Relaxed structures from a DFT study of these cases:
- an N dangling bond (backed by two Si) with Se in place of the N near the interface of SiO2 on Si3N4
- an N dangling bond (backed by two Si) near the interface of SiO2 on Si3N4

They can include metastable forms and reference structures, such as a clean host or a free molecule. Learned potentials proposed many of the starting structures, and made any amorphous part.

A periodic cell (H10N80O75SeSi97, charge +4), relaxed in r2SCAN:
263
Lattice="11.3 0 0 0 11.3 0 0.0291 0.0511 25.4063" pbc="T T T"
O 8.471 8.861 0.003
Si 6.919 8.667 0.23
O 6.373 10.205 0.175
N 1.889 6.512 0.323
Si 3.244 9.781 0.274
O 10.555 10.612 0.297
O 9.037 5.881 0.39
N 10.772 7.889 0.402
Si 9.655 2.269 0.653
O 5.018 5.982 0.808
N 4.225 8.414 0.794
N 1.724 9.286 0.88
Si 1.175 2.054 1.046
O 11.078 2.975 0.967
Si 6.137 4.848 1.053
N 3.819 11.182 1.108
N 8.261 3.054 1.28
Si 3.514 3.852 1.307
Si 5.541 10.926 1.312
Si 10.068 6.645 1.367
O 2.589 2.565 1.666
N 6.3 1.047 1.754
N 5.133 3.537 1.753
N 6.659 8.014 1.838
Si 10.697 11.117 1.844
N 9.318 0.869 1.855
N 11.289 5.557 1.95
Si 1.613 6.171 1.932
Si 7.833 1.561 2.063
N 0.713 0.908 2.213
N 2.781 4.987 2.341
N 7.137 5.323 2.404
Si 5.048 8.424 2.363
Si 1.348 9.194 2.568
Si 8.127 3.996 2.69
Si 5.48 2.186 2.756
N 11.024 9.779 2.849
N 5.216 10.061 2.821
Si 7.436 6.966 2.932
N 9.192 7.114 2.895
H 10.307 9.06 2.905
Si 3.772 11.03 2.896
N 1.534 7.555 3.081
Si 11.084 4.65 3.365
H 3.669 6.862 3.444
N 7.137 2.63 3.521
N 2.405 10.198 3.516
N 9.576 3.909 3.58
N 4.326 1.278 3.676
N 0.938 3.437 3.73
N 4.439 7.471 3.678
H 9.806 1.381 3.763
Si 0.759 1.705 3.821
Si 2.445 4.253 3.844
N 10.525 1.281 4.463
Si 9.706 6.724 4.519
N 11.201 5.979 4.62
N 6.858 7.33 4.601
N 2.458 5.671 4.745
Si 1.376 6.916 4.714
N 1.969 1.134 4.936
N 3.462 3.515 5.022
Si 3.524 1.853 5.143
N 8.484 5.516 5.131
Si 5.259 7.16 5.145
Si 1.912 10.7 5.1
Se 7.777 2.144 5.289
Si 9.146 4.007 5.255
N 0.356 10.343 5.681
Si 10.328 0.239 5.756
Si 7.819 6.805 5.944
N 9.295 7.734 5.862
Si 3.309 4.972 5.986
N 4.886 5.634 6.038
H 11.017 4.658 6.226
N 1.849 7.682 6.225
N 3.095 10.114 6.234
N 8.936 10.643 6.284
N 10.243 4.054 6.511
H 5.566 10.612 6.463
N 5.054 8.197 6.583
N 4.186 1.492 6.711
Si 3.336 8.5 6.802
Si 9.316 9.039 6.908
Si 4.287 11.085 7
N 10.763 0.817 7.287
N 2.266 5.152 7.387
N 7.03 6.504 7.421
Si 0.379 10.587 7.386
Si 5.79 5.261 7.465
N 6.024 3.516 7.691
N 7.704 9.106 7.744
Si 7.295 2.399 7.786
Si 1.794 6.774 7.75
Si 7.983 10.827 7.769
Si 6.349 8.079 7.903
N 6.759 0.778 7.995
N 10.761 9.256 7.964
Si 4.6 2.499 8.119
N 1.645 0.159 8.154
Si 10.24 3.735 8.167
N 0.569 3.126 8.252
N 3.147 7.679 8.346
Si 0.555 1.453 8.399
N 8.883 2.622 8.369
Si 1.93 4.05 8.652
N 4.196 10.781 8.723
N 3.222 3.058 8.908
N 4.881 5.521 8.861
N 0.55 6.918 8.945
N 8.885 11.1 9.194
Si 5.608 0.3 9.307
Si 0.221 8.569 9.322
N 10.168 4.803 9.498
Si 4.281 6.99 9.48
N 5.62 8.101 9.491
Si 2.586 10.93 9.468
Si 9.423 1.389 9.564
H 5.213 4.947 9.629
N 5.062 1.818 9.721
N 11.097 1.241 9.946
H 9.251 4.996 9.881
N 1.688 9.494 9.878
N 1.648 4.787 10.18
Si 0.188 5.694 10.197
N 6.465 10.598 10.321
Si 3.54 2.276 10.464
N 2.395 0.963 10.682
Si 8.044 11.151 10.696
N 8.443 1.564 10.935
N 10.888 8.665 10.908
Si 5.865 9.091 10.886
N 3.814 6.463 11.046
H 8.755 7.062 11.022
Si 0.626 0.855 11.4
Si 2.874 4.989 11.379
Si 1.16 9.18 11.497
N 3.64 3.463 11.726
N 11.112 6.236 11.817
Si 9.919 7.533 11.786
N 4.447 9.145 11.913
O 7.049 8.715 11.954
N 8.689 10.764 12.248
Si 3.736 7.611 12.34
N 0.94 10.661 12.272
N 2.004 7.974 12.407
Si 9.067 1.192 12.49
N 10.772 1.606 12.583
O 2.173 5.385 12.794
O 5.586 4.729 12.936
Si 1.097 6.583 12.954
Si 7.427 9.925 13.027
N 6.072 11.048 13.028
Si 4.509 3.532 13.287
N 9.582 8.161 13.335
Si 4.593 10.232 13.314
O 3.237 11.089 13.54
O 8.006 1.66 13.64
O 5.368 2.213 13.573
H 10.221 8.909 13.591
N 4.652 7.043 13.758
Si 1.667 10.734 13.831
Si 6.013 5.934 13.935
O 7.444 6.747 13.891
Si 6.485 1.144 13.959
Si 0.1 1.907 14.145
O 1.204 3.073 14.173
O 0.771 6.868 14.517
O 0.873 0.559 14.613
O 3.591 3.757 14.629
Si 8.399 7.914 14.559
O 1.456 9.393 14.662
N 7.53 9.416 14.671
N 4.858 9.518 14.891
O 10.234 2.204 15.191
O 6.194 5.147 15.34
Si 4.496 7.884 15.272
Si 2.234 3.286 15.436
O 6.378 0.52 15.464
Si 1.477 8 15.477
Si 6.278 10.192 15.683
O 3.013 7.615 15.803
O 9.121 7.764 15.978
O 2.415 1.857 16.227
O 5.625 7.388 16.332
O 1.512 4.362 16.452
Si 6.328 5.957 16.742
Si 10.224 1.997 16.801
O 10.5 5.79 16.833
O 0.795 8.229 16.901
O 8.729 1.548 17.137
O 0.072 0.958 17.236
O 7.822 6.105 17.341
Si 9.307 6.784 17.264
O 6.114 9.953 17.269
Si 1.677 0.895 17.373
Si 0.204 4.662 17.419
O 1.968 10.572 17.452
O 10.575 3.361 17.558
O 5.445 5.14 17.768
Si 1.218 9.264 18.104
O 4.664 2.793 18.362
Si 7.958 1.796 18.53
O 7.261 3.258 18.565
O 6.825 0.701 18.698
O 2.24 1.581 18.73
Si 5.784 3.903 18.743
O 9.673 7.516 18.67
O 11.096 9.725 18.729
Si 5.81 10.78 18.653
O 4.353 0.162 18.777
O 0.605 5.114 18.903
Si 3.808 1.651 19.132
O 2.111 8.414 19.184
Si 9.985 8.864 19.539
O 9.046 1.519 19.686
O 8.567 9.599 19.767
O 6.029 9.846 19.961
O 5.735 4.604 20.194
O 3.869 6.585 20.219
Si 0.755 5.001 20.504
Si 2.533 7.49 20.468
O 3.926 2.126 20.672
O 1.839 3.826 20.753
O 1.344 6.465 20.939
Si 7.384 9.87 20.853
O 10.626 8.769 21.043
Si 4.855 5.618 21.09
Si 8.97 1.018 21.218
O 10.666 4.585 21.303
O 7.676 0.05 21.496
Si 3.15 3.26 21.511
O 10.252 0.103 21.593
O 2.917 8.496 21.703
O 8.962 2.433 22.022
O 3.992 4.568 21.993
O 5.83 6.525 22.001
O 7.304 8.738 22.021
Si 10.856 9.998 22.098
Si 10.048 3.567 22.434
O 1.131 10.311 22.361
O 2.686 2.469 22.827
Si 6.847 7.426 22.851
Si 2.216 9.259 22.921
O 11.279 2.691 23.003
O 8.134 6.532 23.307
O 10.143 9.489 23.47
Si 1.411 2.942 23.651
O 9.347 4.318 23.715
O 1.47 4.621 23.781
O 1.321 8.188 23.77
O 3.731 6.568 23.974
O 3.243 9.884 24.048
Si 8.366 5.381 24.42
N 6.155 7.826 24.398
Si 2.598 5.513 24.536
H 9.547 1.796 24.709
O 1.494 1.896 24.905
O 6.947 4.789 25.024
Si 10.003 9.287 25.043
Si 4.736 7.2 25.102
O 3.441 4.269 25.173
Si 1.129 8.007 25.345

A periodic cell (H10N80O75SeSi97), relaxed in r2SCAN:
263
Lattice="11.3 0 0 0 11.3 0 0.0291 0.0511 25.4063" pbc="T T T"
O 6.297 10.149 0.096
Si 6.88 8.638 0.226
O 9.026 5.919 0.348
N 1.819 6.506 0.327
Si 3.215 9.758 0.297
O 10.535 10.598 0.288
N 10.729 7.887 0.406
Si 9.734 2.285 0.599
O 4.972 5.967 0.773
N 4.197 8.4 0.802
O 11.164 2.998 0.911
N 1.682 9.29 0.869
Si 1.206 2.03 1.032
Si 6.114 4.856 1.039
N 8.387 3.151 1.105
N 3.773 11.175 1.072
Si 5.508 10.934 1.232
Si 3.487 3.869 1.296
Si 10.029 6.643 1.392
N 6.266 1.075 1.487
N 9.303 0.921 1.749
O 2.601 2.556 1.651
N 5.096 3.561 1.669
N 6.641 7.994 1.821
Si 10.645 11.153 1.844
Si 7.793 1.653 1.875
Si 1.557 6.167 1.95
N 11.238 5.548 1.976
N 0.708 0.902 2.188
N 2.733 4.987 2.328
N 7.145 5.321 2.355
Si 5.048 8.449 2.366
Si 5.552 2.192 2.631
Si 8.102 3.931 2.63
Si 1.321 9.219 2.571
N 10.995 9.802 2.832
N 5.231 10.095 2.769
Si 7.414 6.945 2.935
N 9.171 7.133 2.889
H 10.281 9.087 2.933
Si 3.78 11.054 2.871
N 1.499 7.567 3.077
N 7.128 2.614 3.169
Si 11.022 4.636 3.41
H 3.599 6.979 3.478
N 2.409 10.204 3.507
N 4.358 1.304 3.604
N 9.52 3.891 3.619
N 0.909 3.438 3.725
N 4.424 7.517 3.689
Si 0.749 1.702 3.812
Si 2.414 4.258 3.844
H 9.754 1.731 3.949
N 10.509 1.263 4.422
Si 9.678 6.729 4.527
N 11.181 5.995 4.634
N 6.836 7.371 4.579
N 2.444 5.681 4.736
Si 1.359 6.925 4.724
N 2 1.152 4.893
N 3.454 3.532 4.995
Si 3.574 1.871 5.099
N 8.461 5.56 5.088
Si 1.909 10.727 5.1
Si 5.254 7.204 5.163
Si 9.011 4.004 5.319
Se 7.72 2.213 5.615
N 0.338 10.422 5.675
Si 10.262 0.319 5.781
Si 7.796 6.827 5.924
N 9.276 7.765 5.86
Si 3.32 4.986 5.971
N 4.887 5.649 6.041
N 1.859 7.703 6.216
N 3.087 10.147 6.247
H 10.826 4.847 6.306
N 8.921 10.655 6.317
H 5.566 10.674 6.474
N 10.123 4.161 6.584
N 5.074 8.26 6.573
N 4.185 1.536 6.709
Si 3.361 8.524 6.806
Si 9.302 9.061 6.92
Si 4.285 11.131 7.004
N 10.728 0.856 7.318
N 2.279 5.164 7.382
N 7.019 6.53 7.41
Si 0.355 10.641 7.378
Si 5.794 5.261 7.47
Si 1.825 6.794 7.745
Si 7.408 2.424 7.772
N 6.058 3.541 7.796
N 7.711 9.128 7.794
Si 7.987 10.863 7.812
Si 6.337 8.11 7.882
N 10.77 9.282 7.96
N 6.765 0.803 8.074
Si 4.652 2.529 8.143
N 1.62 0.205 8.171
Si 10.226 3.77 8.218
N 0.566 3.159 8.268
N 3.157 7.697 8.337
Si 0.519 1.493 8.424
N 8.916 2.699 8.593
Si 1.941 4.058 8.642
N 4.19 10.818 8.735
N 3.236 3.069 8.919
N 4.878 5.549 8.867
N 0.584 6.951 8.951
N 8.894 11.14 9.247
Si 5.619 0.323 9.331
Si 0.233 8.602 9.318
N 10.193 4.883 9.529
Si 4.274 7.018 9.463
N 5.613 8.127 9.495
Si 2.572 10.954 9.466
H 5.236 4.983 9.629
Si 9.411 1.443 9.661
N 5.057 1.826 9.773
N 1.677 9.537 9.901
N 11.094 1.276 10.002
H 9.331 4.872 10.055
N 1.676 4.814 10.179
Si 0.219 5.734 10.196
N 6.454 10.611 10.373
Si 3.533 2.282 10.463
N 2.393 0.973 10.715
Si 8.042 11.15 10.726
N 10.877 8.676 10.903
Si 5.853 9.1 10.892
N 8.421 1.553 11.039
N 3.828 6.486 11.052
H 8.76 7.047 11.051
Si 0.64 0.848 11.41
Si 2.892 5.011 11.371
Si 1.144 9.2 11.494
N 3.645 3.472 11.743
N 11.129 6.234 11.838
Si 9.942 7.532 11.778
N 4.439 9.161 11.941
O 7.017 8.705 11.988
Si 3.731 7.624 12.342
N 0.918 10.66 12.312
N 8.689 10.727 12.284
N 2.001 7.995 12.424
Si 9.065 1.141 12.55
N 10.765 1.58 12.633
O 2.193 5.399 12.799
O 5.61 4.731 12.938
Si 1.108 6.594 12.948
Si 7.41 9.92 13.045
N 6.064 11.051 13.075
Si 4.526 3.535 13.273
N 9.602 8.148 13.341
Si 4.582 10.235 13.346
H 10.167 8.971 13.53
O 5.403 2.237 13.619
O 3.235 11.122 13.556
O 8.033 1.604 13.741
N 4.639 7.036 13.768
Si 1.674 10.732 13.836
Si 6.002 5.953 13.927
O 7.453 6.738 13.92
Si 6.487 1.129 14.004
Si 0.116 1.885 14.16
O 1.232 3.046 14.169
O 0.795 6.857 14.531
Si 8.406 7.931 14.547
O 3.611 3.756 14.641
O 0.882 0.545 14.667
O 1.5 9.402 14.704
N 7.548 9.425 14.69
N 4.818 9.531 14.927
O 10.287 2.248 15.236
O 6.185 5.148 15.336
Si 4.494 7.899 15.261
Si 2.253 3.281 15.421
O 6.356 0.513 15.517
Si 1.505 7.99 15.473
Si 6.258 10.168 15.666
O 3.025 7.588 15.841
O 9.121 7.76 15.983
O 2.431 1.863 16.248
O 5.619 7.393 16.342
O 1.507 4.345 16.447
Si 6.32 5.964 16.724
Si 10.249 2.007 16.829
O 10.481 5.764 16.831
O 0.8 8.213 16.901
O 8.748 1.557 17.145
O 0.082 0.957 17.277
O 7.812 6.096 17.347
Si 9.296 6.777 17.25
O 6.138 9.93 17.275
Si 1.69 0.888 17.373
Si 0.21 4.661 17.416
O 1.967 10.564 17.471
O 10.595 3.355 17.621
O 5.45 5.134 17.76
Si 1.213 9.248 18.097
O 4.678 2.785 18.356
Si 7.967 1.786 18.532
O 7.27 3.25 18.575
Si 5.827 10.764 18.636
O 6.832 0.696 18.698
O 2.257 1.565 18.737
Si 5.793 3.904 18.733
O 9.669 7.497 18.669
O 11.088 9.707 18.724
O 4.371 0.156 18.771
O 0.625 5.148 18.887
Si 3.825 1.643 19.128
O 2.1 8.409 19.193
Si 9.98 8.845 19.539
O 9.054 1.499 19.685
O 8.562 9.582 19.765
O 6.032 9.847 19.961
O 5.739 4.607 20.181
O 3.856 6.578 20.199
Si 0.759 4.994 20.49
Si 2.524 7.484 20.476
O 3.941 2.127 20.665
O 1.858 3.825 20.701
O 1.338 6.455 20.942
Si 7.383 9.854 20.861
O 10.617 8.747 21.04
Si 4.853 5.623 21.077
Si 8.983 1.003 21.223
O 10.667 4.565 21.265
Si 3.15 3.263 21.497
O 7.681 11.34 21.491
O 10.257 0.075 21.578
O 2.905 8.477 21.711
O 8.977 2.423 22.007
O 3.996 4.567 21.968
O 5.822 6.541 21.962
O 7.296 8.725 22.017
Si 10.85 9.97 22.114
O 1.128 10.28 22.344
Si 10.057 3.566 22.433
O 2.679 2.478 22.802
Si 6.832 7.411 22.868
Si 2.199 9.227 22.947
O 11.305 2.693 22.959
O 8.124 6.51 23.266
O 10.127 9.476 23.469
Si 1.419 2.952 23.66
O 9.345 4.337 23.674
O 1.444 4.64 23.72
O 1.279 8.17 23.774
O 3.674 6.58 23.97
O 3.225 9.851 24.05
Si 8.349 5.377 24.421
N 6.121 7.794 24.379
Si 2.536 5.535 24.546
H 9.713 1.798 24.65
O 1.525 1.876 24.874
O 6.905 4.826 24.975
Si 4.695 7.205 25.107
Si 9.97 9.284 25.06
O 3.345 4.267 25.153
O 8.452 8.909 25.345
Si 1.084 8.017 25.367

A periodic cell (H10N80O75SeSi97, charge +1, net moment 1 μB), relaxed in r2SCAN:
263
Lattice="11.3 0 0 0 11.3 0 0.0291 0.0511 25.4063" pbc="T T T"
O 6.319 10.152 0.11
Si 6.893 8.633 0.222
N 1.837 6.5 0.326
Si 3.22 9.753 0.288
O 10.553 10.592 0.28
O 9.027 5.898 0.36
N 10.742 7.879 0.392
Si 9.711 2.262 0.599
O 4.983 5.962 0.786
N 4.206 8.396 0.797
O 11.127 2.987 0.928
N 1.69 9.283 0.868
Si 6.122 4.851 1.044
Si 1.191 2.039 1.052
N 8.337 3.091 1.136
N 3.78 11.168 1.078
Si 5.508 10.913 1.243
Si 3.496 3.859 1.31
Si 10.039 6.645 1.378
N 6.27 1.054 1.539
O 2.593 2.557 1.673
N 5.113 3.545 1.704
N 9.312 0.883 1.763
N 6.646 7.98 1.816
Si 10.668 11.128 1.834
Si 7.81 1.581 1.907
Si 1.569 6.165 1.945
N 11.246 5.55 1.97
N 0.689 0.912 2.216
N 2.743 4.984 2.334
N 7.149 5.301 2.374
Si 5.051 8.43 2.36
Si 8.119 3.928 2.622
Si 1.33 9.207 2.565
Si 5.53 2.165 2.654
N 11.003 9.789 2.837
N 5.231 10.076 2.779
Si 7.425 6.947 2.934
N 9.182 7.146 2.874
H 10.289 9.069 2.9
Si 3.78 11.033 2.875
N 1.51 7.561 3.074
N 7.167 2.554 3.252
Si 11.024 4.656 3.409
H 3.618 6.934 3.465
N 2.404 10.203 3.506
N 4.353 1.288 3.627
N 9.516 3.902 3.612
N 0.9 3.452 3.735
N 4.424 7.498 3.681
Si 0.712 1.722 3.832
Si 2.413 4.261 3.848
H 9.688 1.613 3.9
N 10.461 1.319 4.473
Si 9.703 6.781 4.514
N 11.188 6.009 4.632
N 6.834 7.387 4.571
N 2.451 5.683 4.739
Si 1.371 6.93 4.722
N 1.972 1.156 4.9
N 3.449 3.53 5
Si 3.545 1.87 5.108
N 8.5 5.628 5.078
Si 1.904 10.725 5.094
Si 5.254 7.204 5.156
Si 8.989 4.066 5.284
Se 7.282 2.608 5.51
N 0.337 10.412 5.675
Si 10.287 0.305 5.788
N 9.285 7.825 5.832
Si 7.809 6.879 5.912
Si 3.321 4.988 5.977
N 4.894 5.645 6.039
H 10.851 4.729 6.242
N 1.857 7.708 6.214
N 3.083 10.147 6.238
N 8.904 10.704 6.305
N 10.106 4.095 6.54
H 5.561 10.678 6.465
N 5.07 8.259 6.567
N 4.18 1.536 6.708
Si 3.358 8.523 6.803
Si 9.304 9.099 6.908
Si 4.278 11.125 7.002
N 10.745 0.853 7.317
N 2.279 5.17 7.381
N 7.033 6.546 7.397
Si 0.372 10.638 7.384
Si 5.801 5.287 7.467
Si 1.816 6.8 7.745
Si 7.378 2.408 7.816
N 6.055 3.544 7.824
N 7.702 9.143 7.765
Si 7.976 10.869 7.804
Si 6.332 8.12 7.878
N 10.763 9.294 7.956
N 6.754 0.805 8.053
Si 4.617 2.518 8.146
N 1.639 0.208 8.163
N 0.564 3.162 8.238
Si 10.225 3.755 8.186
N 3.154 7.697 8.333
Si 0.537 1.494 8.418
N 8.917 2.655 8.516
Si 1.93 4.067 8.639
N 4.188 10.813 8.729
N 3.219 3.071 8.92
N 4.892 5.552 8.866
N 0.568 6.954 8.942
N 8.887 11.13 9.233
Si 5.607 0.318 9.329
Si 0.221 8.605 9.316
N 10.184 4.855 9.501
Si 4.271 7.021 9.463
N 5.613 8.131 9.488
Si 2.57 10.95 9.471
Si 9.426 1.419 9.637
H 5.254 4.999 9.636
N 5.046 1.826 9.76
H 9.282 4.977 9.941
N 1.667 9.538 9.891
N 11.103 1.276 9.987
N 1.659 4.813 10.173
Si 0.202 5.73 10.187
N 6.454 10.613 10.356
Si 3.524 2.286 10.471
N 2.391 0.972 10.709
Si 8.04 11.155 10.72
N 10.865 8.682 10.897
Si 5.852 9.103 10.892
N 8.431 1.563 11.006
N 3.819 6.485 11.043
H 8.753 7.053 11.028
Si 0.634 0.851 11.413
Si 2.879 5.013 11.368
Si 1.136 9.2 11.49
N 3.635 3.476 11.738
N 11.114 6.236 11.821
Si 9.928 7.536 11.77
N 4.436 9.161 11.93
O 7.025 8.715 11.975
Si 3.725 7.625 12.338
N 0.914 10.662 12.303
N 8.684 10.745 12.274
N 1.992 7.992 12.409
Si 9.061 1.162 12.534
N 10.763 1.591 12.62
O 2.176 5.399 12.79
O 5.596 4.733 12.931
Si 1.094 6.596 12.939
Si 7.411 9.926 13.043
N 6.062 11.053 13.059
Si 4.515 3.539 13.277
N 9.588 8.152 13.328
Si 4.581 10.237 13.342
H 10.167 8.962 13.53
O 3.231 11.12 13.54
O 5.386 2.234 13.604
O 8.017 1.628 13.709
N 4.63 7.039 13.759
Si 1.671 10.734 13.831
Si 5.993 5.954 13.923
O 7.441 6.743 13.907
Si 6.479 1.135 13.991
Si 0.109 1.89 14.157
O 1.218 3.054 14.173
O 0.781 6.863 14.519
Si 8.397 7.93 14.542
O 3.599 3.759 14.637
O 0.878 0.549 14.652
O 1.493 9.401 14.69
N 7.546 9.428 14.683
N 4.817 9.533 14.919
O 10.267 2.231 15.225
O 6.175 5.149 15.33
Si 4.487 7.902 15.256
Si 2.244 3.282 15.426
O 6.358 0.516 15.501
Si 1.495 7.991 15.467
Si 6.257 10.173 15.663
O 3.016 7.589 15.828
O 9.119 7.754 15.972
O 2.424 1.861 16.243
O 5.612 7.393 16.334
O 1.503 4.346 16.453
Si 6.312 5.963 16.721
Si 10.239 1.997 16.821
O 10.48 5.765 16.833
O 0.794 8.215 16.894
O 8.741 1.543 17.145
Si 9.291 6.775 17.245
O 0.078 0.953 17.266
O 7.806 6.098 17.339
O 6.135 9.936 17.27
Si 1.685 0.885 17.37
Si 0.201 4.656 17.418
O 1.966 10.562 17.465
O 10.583 3.35 17.605
O 5.444 5.133 17.758
Si 1.212 9.246 18.092
O 4.67 2.783 18.358
Si 7.96 1.785 18.53
O 7.265 3.249 18.564
Si 5.822 10.763 18.636
O 6.826 0.695 18.706
O 2.25 1.563 18.735
Si 5.787 3.901 18.729
O 9.663 7.499 18.662
O 11.088 9.708 18.721
O 4.365 0.152 18.77
O 0.612 5.129 18.895
Si 3.818 1.638 19.128
O 2.097 8.401 19.186
Si 9.978 8.845 19.53
O 9.046 1.507 19.688
O 8.563 9.584 19.763
O 6.03 9.841 19.958
O 5.735 4.598 20.181
O 3.855 6.569 20.202
Si 0.754 4.987 20.496
Si 2.523 7.477 20.469
O 3.932 2.116 20.668
O 1.847 3.814 20.722
O 1.337 6.449 20.942
Si 7.381 9.851 20.855
O 10.618 8.744 21.034
Si 4.85 5.611 21.076
Si 8.978 0.999 21.22
O 10.666 4.561 21.283
Si 3.146 3.251 21.503
O 7.68 11.333 21.494
O 10.257 0.076 21.575
O 2.909 8.473 21.704
O 8.974 2.413 22.019
O 3.993 4.556 21.973
O 5.82 6.526 21.97
O 7.296 8.719 22.013
Si 10.851 9.97 22.099
O 1.128 10.28 22.345
Si 10.055 3.555 22.439
O 2.681 2.465 22.815
Si 6.834 7.405 22.857
Si 2.204 9.228 22.934
O 11.297 2.683 22.982
O 8.127 6.504 23.269
O 10.129 9.474 23.459
Si 1.418 2.939 23.665
O 9.344 4.319 23.693
O 1.455 4.624 23.745
O 1.293 8.165 23.768
O 3.693 6.563 23.974
O 3.229 9.851 24.046
Si 8.352 5.373 24.416
N 6.133 7.789 24.38
Si 2.556 5.518 24.549
H 9.675 1.779 24.653
O 1.517 1.881 24.9
O 6.917 4.81 24.99
Si 9.982 9.278 25.045
Si 4.709 7.197 25.105
O 3.375 4.257 25.169
Si 1.099 8.008 25.356
O 8.468 8.908 25.36
